Relaxed structures: Fm-3m BaTe(100) on I4/mmm Sr4P2O(001)

5 cells of BaTe(100) on 5 of Sr4P2O(001), with [03-1] along [2-10]; the film is strained by −3.4% and −3.4% in the plane and +0.8% along its normal. The learned potential PET-MAD placed the film on the substrate, for up to three pairs of terminations. DFT then relaxed up to 6 Å on each side of the interface, with the rest of the substrate held and the rest of the film rigid, and the same atoms of each slab alone.

The interface (30 Ba, 15 O, 30 P, 60 Sr and 30 Te atoms), relaxed in r2SCAN+rVV10:
165
Lattice="4.796 9.592 0 -9.592 4.796 0 0 0 56" pbc="T T F"
Sr 0.003 0.01 6.826
Sr -4.793 4.806 6.826
Sr 0.003 4.806 6.826
Sr -4.793 9.601 6.826
Sr 0.003 9.601 6.826
P -2.405 2.393 7.392
P -7.2 7.189 7.392
P -2.404 7.189 7.392
P 2.391 7.189 7.392
P -2.405 11.985 7.392
O -4.797 4.795 9.418
O -0.001 4.795 9.418
O -4.797 9.591 9.418
O -0.001 9.591 9.418
O 4.795 9.591 9.418
Sr -0.003 2.398 9.539
Sr -7.195 4.796 9.535
Sr -2.399 4.796 9.535
Sr 2.397 4.796 9.535
Sr -4.799 7.194 9.539
Sr -0.003 7.194 9.539
Sr -2.399 9.592 9.535
Sr 2.397 9.592 9.535
Sr -4.799 11.99 9.539
Sr -0.003 11.99 9.539
P -2.398 2.398 11.746
P -7.194 7.194 11.746
P -2.398 7.194 11.746
P 2.398 7.194 11.746
P -2.398 11.99 11.746
Sr 0 0 12.382
Sr -4.796 4.796 12.382
Sr 0 4.796 12.382
Sr -4.796 9.592 12.382
Sr 0 9.592 12.382
Sr -2.398 2.398 14.774
Sr -7.194 7.194 14.774
Sr -2.398 7.194 14.774
Sr 2.398 7.194 14.774
Sr -2.398 11.99 14.774
P 0 0 15.41
P -4.796 4.796 15.41
P 0 4.796 15.41
P -4.796 9.592 15.41
P 0 9.592 15.41
Sr -4.796 2.398 17.565
O -2.398 2.398 17.565
Sr 0 2.398 17.565
Sr -7.194 4.796 17.565
Sr -2.398 4.796 17.565
Sr 2.398 4.796 17.565
O -7.194 7.194 17.565
Sr -4.796 7.194 17.565
O -2.398 7.194 17.565
Sr 0 7.194 17.565
O 2.398 7.194 17.565
Sr -2.398 9.592 17.565
Sr 2.398 9.592 17.565
Sr -4.796 11.99 17.565
O -2.398 11.99 17.565
P 0 0 19.72
P -4.796 4.796 19.72
P 0 4.796 19.72
P -4.796 9.592 19.72
P 0 9.592 19.72
Sr -2.398 2.398 20.356
Sr -7.194 7.194 20.356
Sr -2.398 7.194 20.356
Sr 2.398 7.194 20.356
Sr -2.398 11.99 20.356
Sr 0 0 22.748
Sr -4.796 4.796 22.748
Sr 0 4.796 22.748
Sr -4.796 9.592 22.748
Sr 0 9.592 22.748
P -2.398 2.398 23.384
P -7.194 7.194 23.384
P -2.398 7.194 23.384
P 2.398 7.194 23.384
P -2.398 11.99 23.384
Sr -0.002 2.397 25.497
Sr -0.023 7.15 25.531
Sr -7.155 9.571 25.534
Sr -2.395 9.591 25.494
Sr 2.357 9.607 25.523
Sr -4.777 12.026 25.533
Sr -7.207 4.769 25.649
O -4.802 4.793 25.614
O 0.048 4.784 25.649
Sr -4.822 7.203 25.636
Sr -4.763 2.389 25.673
Sr -2.392 4.828 25.662
O -0.007 9.54 25.684
O -4.785 9.643 25.651
O 4.74 9.599 25.688
P -2.327 2.524 27.713
P -7.229 7.097 27.684
P -2.515 7.251 27.682
P -2.292 11.935 27.711
P 2.385 7.183 27.792
Sr 0.341 4.594 28.272
Sr -4.839 4.817 28.308
Sr -0.173 9.23 28.276
Sr 4.432 9.754 28.273
Sr -4.605 9.921 28.268
Ba 2.284 7.133 31.298
Te 1.727 3.829 31.503
Ba -1.633 4.205 31.532
Te -1.02 7.68 31.486
Te 2.808 10.427 31.476
Te -4.013 11.394 31.497
Te -4.919 4.745 31.648
Ba -8.215 5.253 31.65
Ba -4.405 8.034 31.6
Ba -0.655 11.045 31.588
Ba 1.783 3.807 35.038
Te -1.581 4.242 35.015
Te 2.272 7.133 35.035
Ba -1.06 7.607 35.023
Te -4.439 8.078 35.038
Ba 2.744 10.464 35.028
Te -0.622 10.98 35.035
Ba -3.995 11.443 35.043
Ba -4.918 4.732 35.142
Te -8.27 5.222 35.057
Te 1.788 3.773 38.583
Ba -1.569 4.253 38.583
Te -4.927 4.733 38.583
Ba -8.284 5.212 38.583
Ba 2.267 7.131 38.583
Te -1.09 7.61 38.583
Ba -4.447 8.09 38.583
Te 2.747 10.488 38.583
Ba -0.61 10.967 38.583
Te -3.967 11.447 38.583
Ba 1.788 3.773 42.121
Te -1.569 4.253 42.121
Ba -4.927 4.733 42.121
Te -8.284 5.212 42.121
Te 2.267 7.131 42.121
Ba -1.09 7.61 42.121
Te -4.447 8.09 42.121
Ba 2.747 10.488 42.121
Te -0.61 10.967 42.121
Ba -3.967 11.447 42.121
Te 1.794 3.778 45.644
Te -4.921 4.737 45.644
Te -1.084 7.614 45.644
Te 2.753 10.492 45.644
Te -3.961 11.451 45.644
Ba -1.566 4.256 45.667
Ba -8.28 5.215 45.667
Ba 2.271 7.133 45.667
Ba -4.444 8.093 45.667
Ba -0.607 10.97 45.667
Ba 1.794 3.777 49.093
Ba -4.921 4.736 49.093
Ba -1.084 7.613 49.093
Ba 2.753 10.491 49.093
Ba -3.962 11.45 49.093
Te -1.561 4.258 49.183
Te -8.275 5.217 49.183
Te 2.276 7.135 49.183
Te -4.438 8.094 49.183
Te -0.602 10.972 49.183

The strained slab of Fm-3m BaTe(100) alone (30 Ba and 30 Te atoms), relaxed in r2SCAN+rVV10:
60
Lattice="4.796 9.592 0 -9.592 4.796 0 0 0 30.72" pbc="T T F"
Te 1.786 3.767 6.529
Te -4.927 4.727 6.531
Te -1.09 7.605 6.528
Te 2.747 10.482 6.528
Te -3.968 11.44 6.529
Ba -1.573 4.247 6.62
Ba -8.287 5.205 6.621
Ba 2.265 7.123 6.617
Ba -4.451 8.083 6.621
Ba -0.612 10.96 6.62
Ba 1.781 3.765 10.042
Ba -4.934 4.724 10.045
Ba -1.098 7.601 10.042
Ba 2.739 10.48 10.042
Ba -3.975 11.439 10.043
Te -1.575 4.245 10.071
Te -8.29 5.205 10.072
Te 2.261 7.123 10.068
Te -4.453 8.082 10.071
Te -0.616 10.959 10.071
Te 1.778 3.763 13.593
Ba -1.579 4.243 13.593
Te -4.936 4.722 13.593
Ba -8.293 5.202 13.593
Ba 2.258 7.12 13.593
Te -1.099 7.6 13.593
Ba -4.456 8.08 13.593
Te 2.738 10.478 13.593
Ba -0.62 10.957 13.593
Te -3.977 11.437 13.593
Ba 1.778 3.763 17.131
Te -1.579 4.243 17.131
Ba -4.936 4.722 17.131
Te -8.293 5.202 17.131
Te 2.258 7.12 17.131
Ba -1.099 7.6 17.131
Te -4.456 8.08 17.131
Ba 2.738 10.478 17.131
Te -0.62 10.957 17.131
Ba -3.977 11.437 17.131
Te 1.784 3.767 20.654
Ba -1.575 4.245 20.676
Te -4.93 4.727 20.654
Ba -8.29 5.205 20.676
Ba 2.261 7.123 20.676
Te -1.093 7.604 20.654
Ba -4.453 8.082 20.676
Te 2.744 10.482 20.654
Ba -0.616 10.96 20.676
Te -3.971 11.441 20.654
Ba 1.784 3.766 24.103
Ba -4.93 4.726 24.103
Ba -1.093 7.603 24.103
Ba 2.743 10.481 24.103
Ba -3.971 11.44 24.103
Te -1.57 4.247 24.192
Te -8.284 5.207 24.192
Te 2.267 7.125 24.192
Te -4.448 8.084 24.192
Te -0.611 10.962 24.192
